Relaxed structures: Rh(001) on TiO2(101) (anatase structure)

The metal film is strained to fit the substrate, and the learned potential PET-MAD placed it. DFT then relaxed the substrate's upper half and the film's two nearest planes, with the rest of the film rigid.

The substrate's slab alone (36 O and 18 Ti atoms), relaxed in r2SCAN+rVV10:
54
Lattice="-6.7661 -3.5429 0 2.8503 -7.0857 0 0 0 27.7741" pbc="T T F"
O -3.912 -8.618 5.5
O -2.607 -5.075 5.5
O -1.302 -1.533 5.5
O -5.259 -6.11 6.119
O 0.202 -6.11 6.119
O -3.954 -2.567 6.119
Ti 0.039 -8.061 6.312
Ti -4.117 -4.518 6.312
Ti 1.344 -4.518 6.312
O -1.802 -7.383 6.902
O -5.957 -3.841 6.902
O -0.496 -3.841 6.902
Ti -2.801 -9.027 6.95
Ti -1.495 -5.484 6.95
Ti -0.19 -1.941 6.95
O -4.579 -8.372 7.853
O -3.273 -4.829 7.853
O -1.968 -1.286 7.853
O -2.471 -9.149 8.957
O -1.166 -5.606 8.957
O 0.139 -2.063 8.957
Ti -4.156 -8.528 9.723
Ti -2.85 -4.986 9.723
Ti -1.545 -1.443 9.723
O -3.851 -6.629 9.87
O 1.609 -6.629 9.87
O -2.546 -3.086 9.87
O -0.451 -7.881 10.398
O -4.607 -4.338 10.398
O 0.854 -4.338 10.398
Ti -5.644 -5.968 10.512
Ti -0.183 -5.968 10.512
Ti -4.338 -2.426 10.512
O -3.13 -8.906 11.332
O -1.825 -5.363 11.332
O -0.52 -1.82 11.332
O -5.18 -6.139 12.423
O 0.281 -6.139 12.423
O -3.874 -2.596 12.423
Ti -2.764 -9.041 13.365
O -2.467 -7.138 13.384
Ti -1.458 -5.498 13.365
O -6.623 -3.595 13.384
O -1.162 -3.595 13.384
Ti -0.153 -1.955 13.365
Ti -4.309 -6.46 13.938
Ti 1.152 -6.46 13.938
Ti -3.003 -2.917 13.938
O -4.479 -8.409 14.149
O -3.174 -4.866 14.149
O -1.868 -1.323 14.149
O -5.812 -5.906 14.79
O -0.352 -5.906 14.79
O -4.507 -2.363 14.79

The strained film alone (32 Rh atoms), relaxed in r2SCAN+rVV10:
32
Lattice="-6.7661 -3.5429 0 2.8503 -7.0857 0 0 0 27.7741" pbc="T T F"
Rh -3.568 -8.59 17.158
Rh -0.185 -6.819 17.158
Rh -2.589 -5.933 17.158
Rh -4.993 -5.047 17.158
Rh 0.794 -4.162 17.158
Rh -1.61 -3.276 17.158
Rh -4.014 -2.39 17.158
Rh -0.631 -0.619 17.158
Rh -1.876 -7.705 18.971
Rh -4.28 -6.819 18.971
Rh 1.507 -5.933 18.971
Rh -0.897 -5.047 18.971
Rh -3.301 -4.162 18.971
Rh -5.705 -3.276 18.971
Rh 0.082 -2.39 18.971
Rh -2.322 -1.504 18.971
Rh -3.568 -8.59 20.854
Rh -0.185 -6.819 20.854
Rh -2.589 -5.933 20.854
Rh -4.993 -5.047 20.854
Rh 0.794 -4.161 20.854
Rh -1.61 -3.276 20.854
Rh -4.014 -2.39 20.854
Rh -0.631 -0.619 20.854
Rh -1.876 -7.704 22.748
Rh -4.28 -6.819 22.748
Rh 1.507 -5.933 22.748
Rh -0.897 -5.047 22.748
Rh -3.301 -4.161 22.748
Rh -5.705 -3.276 22.748
Rh 0.082 -2.39 22.748
Rh -2.323 -1.504 22.748
